Relaxed structures: Fd-3m La2Zr2O7(110) on P21/c As2Se3(010)

2 cells of La2Zr2O7(110) on 3 of As2Se3(010), with [1-12] along [201]; the film is strained by −1.9% and −2.9% in the plane and +2.0% along its normal. The learned potential PET-MAD placed the film on the substrate, for up to three pairs of terminations. DFT then relaxed up to 6 Å on each side of the interface, with the rest of the substrate held and the rest of the film rigid, and the same atoms of each slab alone.

The strained slab of Fd-3m La2Zr2O7(110) alone (40 La, 140 O and 40 Zr atoms), relaxed in r2SCAN+rVV10:
220
Lattice="-4.4156 12.1222 0 -12.9189 0 0 0 0 33.6" pbc="T T F"
O -4.519 0.999 6.904
O -2.216 4.278 6.906
O -13.186 7.061 6.904
O -10.883 10.339 6.906
La -2.134 1.779 7.106
La -10.802 7.84 7.106
Zr -13.262 5.042 7.254
Zr -9.01 11.103 7.254
O -12.848 2.974 7.513
O -11.178 5.361 7.519
O -8.596 9.035 7.513
O -6.926 11.422 7.519
O -0.279 0.478 8.51
O -8.946 6.539 8.51
La -5.523 1.93 8.934
O -10.162 2.873 8.904
La -3.436 4.905 8.936
La -14.19 7.992 8.934
O -5.911 8.934 8.904
La -12.104 10.966 8.936
O -3.13 2.472 8.986
O -5.762 4.316 9.037
O -11.797 8.533 8.986
O -14.429 10.377 9.037
O -7.592 1.079 9.05
Zr -11.968 1.986 9.068
Zr -9.946 4.871 9.07
O -13.809 5.423 9.096
O -3.341 7.14 9.05
Zr -7.716 8.047 9.068
Zr -5.694 10.932 9.07
O -9.557 11.484 9.096
O -11.056 0.912 10.626
O -12.947 2.855 10.585
O -8.621 4.386 10.628
O -11.098 5.487 10.59
O -6.805 6.973 10.626
O -8.695 8.916 10.585
O -4.369 10.447 10.628
O -6.846 11.548 10.59
La -8.712 1.86 10.888
Zr -6.594 4.897 10.858
La -4.46 7.921 10.888
Zr -15.262 10.958 10.858
Zr -13.108 4.931 11.018
Zr -8.857 10.993 11.018
La -2.407 1.964 11.086
La -11.074 8.025 11.086
O -4.612 0.867 11.328
O -6.399 2.899 11.335
O -2.126 4.411 11.33
O -4.648 5.393 11.335
O -13.279 6.928 11.328
O -15.066 8.96 11.335
O -10.793 10.473 11.33
O -13.315 11.454 11.335
O -7.321 0.887 12.915
O -1.234 1.146 12.914
La -11.978 1.885 12.914
Zr -5.519 1.885 12.913
O -9.802 2.619 12.915
O -3.714 2.877 12.914
O -12.39 4.425 12.913
La -9.851 4.914 12.913
Zr -3.393 4.914 12.913
O -7.314 5.406 12.914
O -3.069 6.948 12.915
O -9.901 7.207 12.914
Zr -14.186 7.946 12.913
La -7.726 7.946 12.914
O -5.55 8.68 12.915
O -12.382 8.938 12.914
O -8.139 10.486 12.913
Zr -12.06 10.975 12.913
La -5.6 10.975 12.913
O -15.982 11.467 12.914
O -4.631 0.883 14.531
O -6.408 2.884 14.53
O -2.144 4.419 14.53
O -4.642 5.408 14.53
O -13.298 6.944 14.531
O -15.075 8.945 14.53
O -10.812 10.48 14.53
O -13.309 11.47 14.53
La -8.747 1.883 14.859
La -2.289 1.884 14.858
Zr -13.083 4.915 14.858
Zr -6.623 4.914 14.858
La -10.956 7.945 14.858
La -4.495 7.944 14.859
Zr -15.29 10.975 14.858
Zr -8.832 10.976 14.858
O -11.094 0.88 15.188
O -12.865 2.886 15.187
O -8.604 4.418 15.188
O -11.103 5.407 15.188
O -6.842 6.941 15.188
O -8.613 8.947 15.187
O -4.353 10.479 15.188
O -6.851 11.468 15.188
O -0.861 0.887 16.805
O -7.693 1.146 16.804
Zr -11.978 1.885 16.803
La -5.518 1.885 16.804
O -3.342 2.619 16.805
O -10.174 2.877 16.803
O -5.931 4.425 16.803
Zr -9.853 4.914 16.803
La -3.392 4.914 16.803
O -13.774 5.406 16.804
O -9.529 6.948 16.805
O -3.442 7.207 16.804
La -14.185 7.946 16.804
Zr -7.727 7.946 16.803
O -12.01 8.68 16.805
O -5.922 8.938 16.803
O -14.598 10.486 16.803
La -12.059 10.975 16.803
Zr -5.601 10.975 16.803
O -9.522 11.467 16.804
O -11.09 0.883 18.421
O -12.867 2.884 18.42
O -8.604 4.419 18.42
O -11.101 5.408 18.42
O -6.839 6.944 18.421
O -8.616 8.945 18.42
O -4.352 10.48 18.42
O -6.85 11.47 18.42
La -8.749 1.884 18.748
La -2.288 1.883 18.749
Zr -13.083 4.914 18.747
Zr -6.624 4.915 18.748
La -10.955 7.944 18.749
La -4.497 7.945 18.748
Zr -15.291 10.976 18.748
Zr -8.831 10.975 18.747
O -4.634 0.88 19.078
O -6.406 2.886 19.077
O -2.145 4.418 19.078
O -4.643 5.407 19.078
O -13.302 6.941 19.078
O -15.073 8.947 19.077
O -10.812 10.479 19.078
O -13.31 11.468 19.078
O -7.321 0.887 20.695
O -1.234 1.146 20.694
La -11.978 1.885 20.694
Zr -5.519 1.885 20.693
O -9.802 2.619 20.695
O -3.714 2.877 20.693
O -12.39 4.425 20.693
La -9.851 4.914 20.693
Zr -3.393 4.914 20.693
O -7.314 5.406 20.694
O -3.069 6.948 20.695
O -9.901 7.207 20.694
Zr -14.186 7.946 20.693
La -7.726 7.946 20.694
O -5.55 8.68 20.695
O -12.382 8.938 20.693
O -8.139 10.486 20.693
Zr -12.06 10.975 20.693
La -5.6 10.975 20.693
O -15.982 11.467 20.694
O -4.607 0.865 22.27
O -6.396 2.898 22.262
O -2.124 4.406 22.269
O -4.649 5.386 22.26
O -13.274 6.926 22.27
O -15.063 8.959 22.262
O -10.791 10.467 22.269
O -13.316 11.448 22.26
La -2.416 1.972 22.514
La -11.084 8.033 22.514
Zr -13.109 4.931 22.587
Zr -8.857 10.992 22.587
La -8.707 1.855 22.723
Zr -6.593 4.894 22.745
La -4.455 7.916 22.723
Zr -15.26 10.956 22.745
O -11.058 0.901 22.983
O -12.939 2.855 23.009
O -8.614 4.388 22.979
O -11.098 5.477 23.005
O -6.806 6.962 22.983
O -8.687 8.916 23.009
O -4.362 10.449 22.979
O -6.846 11.538 23.005
O -7.575 1.066 24.53
Zr -11.971 1.992 24.531
Zr -9.953 4.869 24.528
O -13.808 5.418 24.499
O -3.323 7.127 24.53
Zr -7.719 8.053 24.531
Zr -5.702 10.93 24.528
O -9.556 11.479 24.499
O -3.097 2.446 24.624
O -5.749 4.305 24.565
O -11.765 8.507 24.624
O -14.416 10.366 24.565
La -5.516 1.933 24.669
O -10.153 2.865 24.695
La -3.438 4.899 24.67
La -14.184 7.994 24.669
O -5.901 8.926 24.695
La -12.106 10.96 24.67
O -0.274 0.472 25.087
O -8.941 6.533 25.087
O -12.843 2.974 26.091
O -11.177 5.354 26.084
O -8.591 9.035 26.091
O -6.926 11.416 26.084
Zr -13.259 5.036 26.341
Zr -9.007 11.098 26.341
La -2.129 1.769 26.502
La -10.796 7.83 26.502
O -4.528 0.998 26.696
O -2.221 4.288 26.695
O -13.195 7.059 26.696
O -10.889 10.349 26.695
